Relaxed structures from a DFT study of Pb on Pt's site at the top of the slip by 1/6[11-2] on (111) in Pt (Fm-3m)

They can include metastable forms and reference structures, such as a clean host or a free molecule. Learned potentials proposed many of the starting structures, and made any amorphous part.

A guest at one site (PbPt119), relaxed in r2SCAN with the slip held:
120
Lattice="8.3613 -4.8274 0 0 9.6548 0 -0.1672 1.5126 22.8473" pbc="T T T"
Pt 5.574 -1.609 1.086
Pt 1.393 0.804 1.087
Pt 4.181 0.805 1.086
Pt 6.969 0.805 1.085
Pt 0.001 3.217 1.088
Pt 2.787 3.218 1.088
Pt 5.573 3.218 1.088
Pt 1.393 5.632 1.086
Pt 4.181 5.633 1.087
Pt 6.966 5.632 1.086
Pt 0 8.046 1.086
Pt 2.787 8.046 1.087
Pt 4.184 -0.802 3.356
Pt 6.98 -0.811 3.351
Pt 0.001 1.605 3.357
Pt 2.788 1.609 3.359
Pt 5.574 1.604 3.357
Pt 1.398 4.025 3.357
Pt 4.176 4.024 3.358
Pt 6.956 4.017 3.352
Pt 0 6.437 3.357
Pt 2.787 6.45 3.352
Pt 5.574 6.437 3.358
Pt 1.39 8.854 3.357
Pt 6.974 -2.42 5.627
Pt 2.788 0 5.628
Pt 5.592 -0.011 5.608
Pt 1.395 2.414 5.628
Pt 4.179 2.412 5.627
Pt 6.962 2.408 5.626
Pt 0.009 4.827 5.628
Pt 2.786 4.847 5.61
Pt 5.566 4.826 5.628
Pt 1.39 7.25 5.628
Pt 4.184 7.248 5.629
Pt -0.017 9.645 5.609
Pt 5.578 -1.608 7.893
Pt 1.378 0.796 7.884
Pt 4.195 0.797 7.884
Pt 6.972 0.802 7.89
Pt 0.004 3.217 7.902
Pt 2.788 3.232 7.885
Pt 5.571 3.217 7.899
Pt 1.396 5.634 7.895
Pt 4.179 5.637 7.893
Pt 6.962 5.631 7.893
Pt -0.005 8.044 7.892
Pt 2.787 8.048 7.902
Pt 4.197 -0.826 10.213
Pt 6.969 -0.802 10.201
Pt -0.054 1.602 10.209
Pt 5.625 1.615 10.201
Pt 1.382 4.049 10.217
Pt 6.97 4.023 10.197
Pt 4.21 4.062 10.204
Pt 0.01 6.426 10.2
Pt 2.791 6.437 10.204
Pt 5.568 6.448 10.201
Pt 1.363 8.809 10.207
Pb 2.775 1.604 10.261
Pt 5.388 3.111 12.549
Pt 8.174 3.113 12.548
Pt 6.785 5.521 12.55
Pt 5.426 -1.717 12.558
Pt 8.212 -1.716 12.553
Pt 1.19 0.686 12.59
Pt 4.056 0.683 12.602
Pt 6.817 0.694 12.555
Pt 2.62 3.172 12.605
Pt 1.225 5.557 12.56
Pt 4.01 5.558 12.556
Pt 2.62 7.97 12.553
Pt 8.19 -3.305 14.866
Pt 4.009 -0.915 14.875
Pt 6.792 -0.895 14.856
Pt 2.619 1.512 14.869
Pt 5.411 1.522 14.87
Pt 8.193 1.516 14.856
Pt 1.212 3.93 14.877
Pt 4.024 3.926 14.871
Pt 6.81 3.931 14.852
Pt 2.621 6.33 14.858
Pt 5.41 6.336 14.857
Pt 1.232 8.746 14.865
Pt 6.798 -2.506 17.125
Pt 2.62 -0.098 17.132
Pt 5.403 -0.096 17.129
Pt 8.187 -0.092 17.129
Pt 1.225 2.318 17.132
Pt 4.013 2.316 17.133
Pt 6.803 2.323 17.124
Pt 2.619 4.727 17.131
Pt 5.412 4.731 17.125
Pt 8.199 4.734 17.124
Pt 1.228 7.141 17.124
Pt 4.013 7.136 17.129
Pt 5.406 -1.707 19.393
Pt 8.192 -1.704 19.396
Pt 1.226 0.709 19.395
Pt 4.013 0.708 19.396
Pt 6.799 0.71 19.392
Pt 2.619 3.122 19.397
Pt 5.409 3.123 19.394
Pt 8.196 3.122 19.39
Pt 1.226 5.535 19.395
Pt 4.014 5.533 19.395
Pt 6.802 5.536 19.391
Pt 2.62 7.947 19.394
Pt 8.193 -3.315 21.664
Pt 4.014 -0.901 21.662
Pt 6.8 -0.9 21.663
Pt 2.619 1.511 21.665
Pt 5.408 1.513 21.662
Pt 8.195 1.513 21.662
Pt 1.226 3.927 21.667
Pt 4.014 3.926 21.665
Pt 6.801 3.927 21.662
Pt 2.62 6.34 21.665
Pt 5.407 6.34 21.663
Pt 1.225 8.754 21.661

A guest at one site (PbPt119), relaxed in r2SCAN with the slip held:
120
Lattice="8.3613 -4.8274 0 0 9.6548 0 -0.1672 1.5126 22.8473" pbc="T T T"
Pt 5.585 -1.615 1.075
Pt 1.394 0.804 1.088
Pt 4.181 0.801 1.081
Pt 6.968 0.805 1.08
Pt 0.004 3.219 1.082
Pt 2.783 3.218 1.082
Pt 5.563 3.212 1.075
Pt 1.394 5.644 1.075
Pt 4.18 5.632 1.081
Pt 6.968 5.628 1.082
Pt -0.003 8.049 1.081
Pt 2.79 8.049 1.081
Pt 4.2 -0.816 3.337
Pt 1.393 4.044 3.338
Pt 6.949 4.012 3.337
Pt 6.976 -0.805 3.354
Pt 0 1.609 3.357
Pt 2.787 1.609 3.357
Pt 5.569 1.602 3.354
Pt 4.172 4.022 3.354
Pt -0.003 6.444 3.353
Pt 2.79 6.444 3.353
Pt 5.579 6.43 3.355
Pt 1.394 8.85 3.356
Pt 6.967 -2.412 5.632
Pt 2.8 -0.008 5.611
Pt 5.576 -0.001 5.624
Pt 1.392 2.428 5.614
Pt 4.181 2.414 5.63
Pt 6.968 2.413 5.623
Pt -0.001 4.83 5.624
Pt 2.787 4.829 5.624
Pt 5.573 4.826 5.624
Pt 1.394 7.24 5.63
Pt 4.182 7.239 5.623
Pt -0.012 9.649 5.612
Pt 5.57 -1.606 7.902
Pt 4.211 0.805 7.907
Pt 6.968 0.804 7.899
Pt -0.019 3.246 7.911
Pt 2.803 3.244 7.909
Pt 5.578 3.22 7.899
Pt 1.394 5.627 7.902
Pt 4.18 5.632 7.899
Pt 6.937 5.635 7.909
Pt -0.013 8.017 7.907
Pt 2.801 8.015 7.908
Pb 1.397 0.807 7.977
Pt 4.164 -0.794 10.217
Pt 6.949 -0.797 10.219
Pt 5.601 1.622 10.209
Pt 1.395 4.002 10.22
Pt 4.203 4.039 10.212
Pt 6.98 4.029 10.212
Pt 0.001 6.408 10.215
Pt 2.783 6.416 10.219
Pt 5.55 6.45 10.214
Pt -0.051 1.627 10.269
Pt 2.848 1.644 10.268
Pt 1.384 8.799 10.267
Pt 5.419 -1.714 12.557
Pt 8.196 -1.684 12.58
Pt 1.229 0.709 12.567
Pt 4.013 0.693 12.576
Pt 6.796 0.716 12.557
Pt 2.605 3.128 12.578
Pt 5.393 3.113 12.552
Pt 8.189 3.127 12.562
Pt 4.017 5.526 12.558
Pt 6.8 5.529 12.563
Pt 1.226 5.55 12.559
Pt 2.639 7.941 12.577
Pt 8.194 -3.314 14.859
Pt 4.02 -0.906 14.865
Pt 6.801 -0.898 14.86
Pt 2.617 1.511 14.863
Pt 5.404 1.513 14.857
Pt 8.192 1.517 14.856
Pt 1.226 3.935 14.867
Pt 4.012 3.924 14.858
Pt 6.795 3.923 14.855
Pt 2.624 6.339 14.859
Pt 5.41 6.337 14.855
Pt 1.227 8.753 14.857
Pt 6.802 -2.51 17.123
Pt 2.618 -0.097 17.122
Pt 5.407 -0.097 17.121
Pt 8.194 -0.094 17.124
Pt 1.225 2.319 17.124
Pt 4.011 2.317 17.123
Pt 6.8 2.317 17.117
Pt 2.62 4.732 17.124
Pt 5.408 4.73 17.119
Pt 8.194 4.731 17.119
Pt 1.227 7.145 17.12
Pt 4.016 7.142 17.121
Pt 5.406 -1.706 19.387
Pt 8.193 -1.706 19.392
Pt 1.226 0.708 19.39
Pt 4.013 0.708 19.388
Pt 6.8 0.708 19.386
Pt 2.62 3.122 19.391
Pt 5.408 3.122 19.385
Pt 8.195 3.122 19.384
Pt 1.226 5.535 19.388
Pt 4.014 5.535 19.386
Pt 6.801 5.535 19.387
Pt 2.619 7.949 19.385
Pt 8.194 -3.315 21.659
Pt 4.013 -0.901 21.655
Pt 6.801 -0.901 21.658
Pt 2.62 1.512 21.659
Pt 5.408 1.513 21.655
Pt 8.194 1.513 21.655
Pt 1.226 3.925 21.66
Pt 4.013 3.926 21.658
Pt 6.801 3.927 21.655
Pt 2.62 6.34 21.656
Pt 5.406 6.341 21.656
Pt 1.226 8.753 21.657

A guest at one site (PbPt119), relaxed in r2SCAN with the slip held:
120
Lattice="8.3613 -4.8274 0 0 9.6548 0 -0.1672 1.5126 22.8473" pbc="T T T"
Pt 5.579 -1.615 1.081
Pt 1.393 0.803 1.076
Pt 4.203 0.793 1.06
Pt 6.977 0.804 1.08
Pt -0.001 3.218 1.075
Pt 2.788 3.218 1.075
Pt 5.569 3.212 1.081
Pt 4.171 5.632 1.08
Pt 6.945 5.62 1.06
Pt 1.394 5.655 1.061
Pt -0.004 8.053 1.08
Pt 2.791 8.054 1.08
Pt -0.02 1.598 3.327
Pt 2.807 1.598 3.326
Pt 1.394 4.045 3.328
Pt 4.184 -0.808 3.356
Pt 6.967 -0.804 3.36
Pt 5.579 1.607 3.356
Pt 4.181 4.024 3.36
Pt 6.964 4.019 3.356
Pt -0.001 6.441 3.356
Pt 2.788 6.442 3.356
Pt 5.569 6.434 3.357
Pt 1.393 8.849 3.359
Pt 6.936 -2.414 5.641
Pt 2.803 -0.026 5.64
Pt 5.575 0 5.641
Pb 1.393 2.413 5.644
Pt 4.212 2.414 5.64
Pt 6.968 2.413 5.641
Pt 5.573 4.827 5.641
Pt -0.014 4.854 5.642
Pt 2.803 4.856 5.642
Pt 1.394 7.242 5.641
Pt 4.18 7.242 5.641
Pt -0.017 9.627 5.64
Pt 5.569 -1.607 7.923
Pt 1.394 0.781 7.949
Pt 4.182 0.804 7.918
Pt 6.964 0.808 7.924
Pt 5.58 3.22 7.923
Pt 1.394 5.633 7.92
Pt 4.184 5.635 7.924
Pt 6.966 5.631 7.917
Pt 0 8.04 7.923
Pt 2.788 8.04 7.923
Pt -0.022 3.231 7.952
Pt 2.807 3.23 7.952
Pt 4.164 -0.805 10.224
Pt 6.938 -0.79 10.245
Pt 0.003 1.611 10.222
Pt 2.786 1.611 10.224
Pt 5.567 1.619 10.224
Pt 1.395 4.023 10.226
Pt 4.212 4.04 10.244
Pt 6.983 4.024 10.221
Pt -0.006 6.423 10.226
Pt 2.792 6.424 10.225
Pt 5.583 6.447 10.221
Pt 1.391 8.819 10.244
Pt 5.404 -1.706 12.562
Pt 8.194 -1.705 12.556
Pt 1.229 0.709 12.555
Pt 4.014 0.707 12.556
Pt 6.797 0.711 12.568
Pt 2.621 3.121 12.556
Pt 5.409 3.123 12.566
Pt 8.194 3.122 12.562
Pt 1.224 5.535 12.559
Pt 4.013 5.535 12.567
Pt 6.802 5.537 12.553
Pt 2.621 7.945 12.567
Pt 8.195 -3.315 14.85
Pt 4.016 -0.902 14.854
Pt 6.804 -0.903 14.855
Pt 2.619 1.512 14.85
Pt 5.406 1.512 14.854
Pt 8.194 1.514 14.856
Pt 1.226 3.927 14.852
Pt 4.01 3.925 14.856
Pt 6.799 3.927 14.852
Pt 2.619 6.341 14.856
Pt 5.408 6.339 14.853
Pt 1.226 8.756 14.853
Pt 6.801 -2.511 17.115
Pt 2.62 -0.096 17.113
Pt 5.407 -0.097 17.114
Pt 8.194 -0.096 17.117
Pt 1.226 2.317 17.115
Pt 4.013 2.317 17.115
Pt 6.8 2.317 17.116
Pt 2.619 4.731 17.117
Pt 5.407 4.731 17.114
Pt 8.194 4.732 17.113
Pt 1.226 7.145 17.115
Pt 4.014 7.144 17.116
Pt 5.406 -1.705 19.38
Pt 8.194 -1.706 19.381
Pt 1.226 0.709 19.381
Pt 4.012 0.708 19.379
Pt 6.8 0.707 19.382
Pt 2.62 3.122 19.382
Pt 5.408 3.122 19.381
Pt 8.194 3.122 19.38
Pt 1.226 5.535 19.381
Pt 4.014 5.535 19.382
Pt 6.802 5.535 19.379
Pt 2.62 7.949 19.38
Pt 5.418 1.507 21.645
Pt 5.396 6.335 21.646
Pt 1.226 8.765 21.645
Pt 8.191 -3.312 21.651
Pt 4.013 -0.901 21.653
Pt 6.8 -0.905 21.651
Pt 2.623 1.515 21.651
Pt 8.198 1.514 21.651
Pt 1.226 3.925 21.654
Pt 4.014 3.923 21.651
Pt 6.801 3.927 21.653
Pt 2.616 6.341 21.651

A guest at one site (PbPt119), relaxed in r2SCAN with the slip held:
120
Lattice="8.3613 -4.8274 0 0 9.6548 0 -0.1672 1.5126 22.8473" pbc="T T T"
Pt 1.372 0.793 1.05
Pt 4.202 0.793 1.05
Pt 5.578 -1.613 1.081
Pt 6.972 0.803 1.08
Pt -0.002 3.219 1.084
Pt 2.787 3.242 1.051
Pt 5.576 3.219 1.084
Pt 1.392 5.637 1.08
Pt 4.182 5.637 1.08
Pt 6.963 5.63 1.08
Pt -0.003 8.042 1.081
Pt 2.787 8.043 1.083
Pt 8.331 -3.218 3.37
Pt 4.197 -0.834 3.369
Pt 6.968 -0.804 3.369
Pb 2.787 1.608 3.363
Pt 5.604 1.609 3.369
Pt 6.967 4.023 3.369
Pt 1.378 4.052 3.37
Pt 4.196 4.051 3.37
Pt -0.001 6.437 3.369
Pt 2.787 6.437 3.37
Pt 5.575 6.436 3.369
Pt 1.378 8.822 3.37
Pt 6.964 -2.411 5.654
Pt 2.787 -0.022 5.682
Pt 5.576 -0.001 5.65
Pt 1.375 2.424 5.683
Pt 4.199 2.425 5.682
Pt 6.971 2.416 5.654
Pt -0.003 4.83 5.655
Pt 2.787 4.829 5.652
Pt 5.577 4.83 5.654
Pt 1.393 7.236 5.655
Pt 4.182 7.237 5.655
Pt -0.002 9.654 5.651
Pt 5.567 -1.608 7.922
Pt 1.392 0.803 7.929
Pt 4.182 0.804 7.928
Pt 6.964 0.811 7.922
Pt -0.02 3.229 7.944
Pt 2.787 3.22 7.929
Pt 5.594 3.23 7.943
Pt 1.391 5.625 7.923
Pt 4.184 5.625 7.923
Pt 6.972 5.638 7.922
Pt 0.008 8.046 7.922
Pt 2.787 8.024 7.943
Pt 4.176 -0.806 10.223
Pt 6.957 -0.798 10.228
Pt 0 1.612 10.223
Pt 2.787 1.61 10.219
Pt 5.574 1.613 10.223
Pt 1.39 4.021 10.224
Pt 4.184 4.021 10.223
Pt 6.978 4.027 10.227
Pt 0.001 6.436 10.219
Pt 2.789 6.425 10.228
Pt 5.574 6.436 10.218
Pt 1.397 8.849 10.223
Pt 5.409 -1.706 12.552
Pt 8.196 -1.707 12.557
Pt 1.227 0.709 12.553
Pt 4.014 0.708 12.553
Pt 6.802 0.707 12.554
Pt 2.62 3.121 12.554
Pt 5.405 3.121 12.557
Pt 8.193 3.122 12.552
Pt 1.226 5.536 12.555
Pt 4.012 5.536 12.555
Pt 6.798 5.536 12.553
Pt 2.62 7.95 12.556
Pt 8.193 -3.315 14.847
Pt 4.014 -0.901 14.845
Pt 6.801 -0.901 14.847
Pt 2.62 1.512 14.848
Pt 5.408 1.512 14.847
Pt 8.194 1.513 14.845
Pt 1.226 3.926 14.849
Pt 4.013 3.926 14.849
Pt 6.8 3.926 14.847
Pt 2.62 6.34 14.848
Pt 5.407 6.34 14.845
Pt 1.226 8.754 14.846
Pt 6.8 -2.51 17.108
Pt 2.62 -0.095 17.109
Pt 5.406 -0.097 17.107
Pt 8.195 -0.097 17.109
Pt 1.226 2.318 17.109
Pt 4.013 2.317 17.11
Pt 6.801 2.317 17.108
Pt 2.62 4.73 17.109
Pt 5.406 4.731 17.109
Pt 8.195 4.73 17.108
Pt 1.226 7.145 17.108
Pt 4.014 7.144 17.108
Pt 5.406 -1.706 19.376
Pt 8.193 -1.709 19.375
Pt 1.224 0.711 19.375
Pt 4.016 0.711 19.375
Pt 6.809 0.702 19.369
Pt 2.62 3.122 19.378
Pt 5.408 3.118 19.375
Pt 8.194 3.122 19.376
Pt 1.229 5.537 19.375
Pt 4.011 5.536 19.375
Pt 6.792 5.53 19.369
Pt 2.62 7.96 19.369
Pt 8.174 -3.326 21.631
Pt 4.017 -0.895 21.65
Pt 2.62 1.51 21.646
Pt 5.427 1.501 21.631
Pt 1.225 3.927 21.645
Pt 4.014 3.927 21.645
Pt 2.62 6.363 21.63
Pt 1.223 8.76 21.65
Pt 6.805 -0.907 21.651
Pt 8.201 1.512 21.65
Pt 6.796 3.921 21.65
Pt 5.4 6.34 21.65

A guest at one site (PbPt119), relaxed in r2SCAN with the slip held:
120
Lattice="8.3613 -4.8274 0 0 9.6548 0 -0.1672 1.5126 22.8473" pbc="T T T"
Pt 5.575 -1.609 1.093
Pt 8.346 -1.581 1.095
Pb 1.394 0.805 1.091
Pt 4.213 0.804 1.092
Pt 6.968 0.805 1.093
Pt 2.803 3.246 1.095
Pt 5.573 3.218 1.093
Pt 8.345 3.19 1.093
Pt 1.394 5.632 1.094
Pt 4.18 5.632 1.093
Pt 6.936 5.632 1.093
Pt 2.803 8.017 1.093
Pt 4.183 -0.805 3.378
Pt 6.965 -0.801 3.382
Pt -0.02 1.619 3.412
Pt 2.806 1.619 3.411
Pt 5.578 1.611 3.381
Pt 1.394 4.025 3.38
Pt 4.183 4.027 3.382
Pt 6.966 4.022 3.378
Pt -0.002 6.432 3.383
Pt 2.789 6.432 3.383
Pt 5.571 6.439 3.382
Pt 1.393 8.826 3.411
Pt 6.948 -2.402 5.675
Pt 2.787 -0.001 5.66
Pt 5.57 0.007 5.653
Pt 1.394 2.415 5.661
Pt 4.2 2.426 5.674
Pt 6.974 2.414 5.654
Pt -0.003 4.821 5.656
Pt 2.791 4.821 5.656
Pt 5.579 4.834 5.654
Pt 1.394 7.218 5.674
Pt 4.174 7.242 5.654
Pt -0.001 9.653 5.66
Pt 5.563 -1.603 7.927
Pt 1.394 0.805 7.922
Pt 4.181 0.808 7.922
Pt 6.968 0.804 7.92
Pt -0.003 3.216 7.924
Pt 2.79 3.216 7.924
Pt 5.586 3.224 7.927
Pt 1.393 5.62 7.927
Pt 4.181 5.632 7.92
Pt 6.968 5.636 7.922
Pt 0.004 8.044 7.922
Pt 2.783 8.044 7.923
Pt 4.18 -0.805 10.214
Pt 6.967 -0.805 10.217
Pt -0.001 1.61 10.217
Pt 2.788 1.611 10.217
Pt 5.576 1.608 10.215
Pt 1.394 4.024 10.216
Pt 4.181 4.022 10.217
Pt 6.967 4.021 10.214
Pt 0 6.436 10.216
Pt 2.786 6.436 10.216
Pt 5.573 6.435 10.216
Pt 1.393 8.853 10.216
Pt 5.408 -1.706 12.547
Pt 8.195 -1.706 12.549
Pt 4.015 0.707 12.545
Pt 6.801 0.709 12.547
Pt 2.618 3.12 12.548
Pt 5.406 3.122 12.547
Pt 8.194 3.123 12.545
Pt 1.226 5.537 12.549
Pt 4.013 5.536 12.548
Pt 6.799 5.535 12.546
Pt 2.621 7.95 12.545
Pt 1.226 0.706 12.551
Pt 8.194 -3.315 14.841
Pt 4.014 -0.901 14.839
Pt 6.803 -0.902 14.841
Pt 2.62 1.512 14.84
Pt 5.407 1.513 14.839
Pt 8.193 1.513 14.84
Pt 1.226 3.927 14.841
Pt 4.011 3.925 14.841
Pt 6.8 3.926 14.839
Pt 2.621 6.341 14.84
Pt 5.407 6.34 14.839
Pt 1.226 8.754 14.84
Pt 6.8 -2.514 17.103
Pt 2.623 -0.094 17.102
Pt 5.417 -0.102 17.097
Pt 8.197 -0.095 17.103
Pt 1.226 2.318 17.105
Pt 4.014 2.313 17.102
Pt 6.801 2.317 17.104
Pt 2.617 4.732 17.102
Pt 5.397 4.725 17.097
Pt 8.191 4.733 17.102
Pt 4.013 7.144 17.104
Pt 1.226 7.156 17.096
Pt 5.411 -1.712 19.375
Pt 8.193 -1.704 19.369
Pt 1.226 0.707 19.37
Pt 4.032 0.696 19.354
Pt 6.807 0.707 19.374
Pt 2.621 3.123 19.369
Pt 5.403 3.115 19.374
Pt 8.191 3.128 19.374
Pt 4.007 5.535 19.374
Pt 6.782 5.524 19.355
Pt 1.226 5.558 19.354
Pt 2.623 7.955 19.374
Pt 8.173 -3.326 21.621
Pt 2.641 1.501 21.621
Pt 1.226 3.95 21.622
Pt 4.017 -0.904 21.651
Pt 6.799 -0.9 21.654
Pt 5.412 1.511 21.65
Pt 8.193 1.517 21.65
Pt 4.015 3.928 21.654
Pt 6.797 3.923 21.65
Pt 2.621 6.345 21.65
Pt 5.403 6.339 21.65
Pt 1.226 8.751 21.654
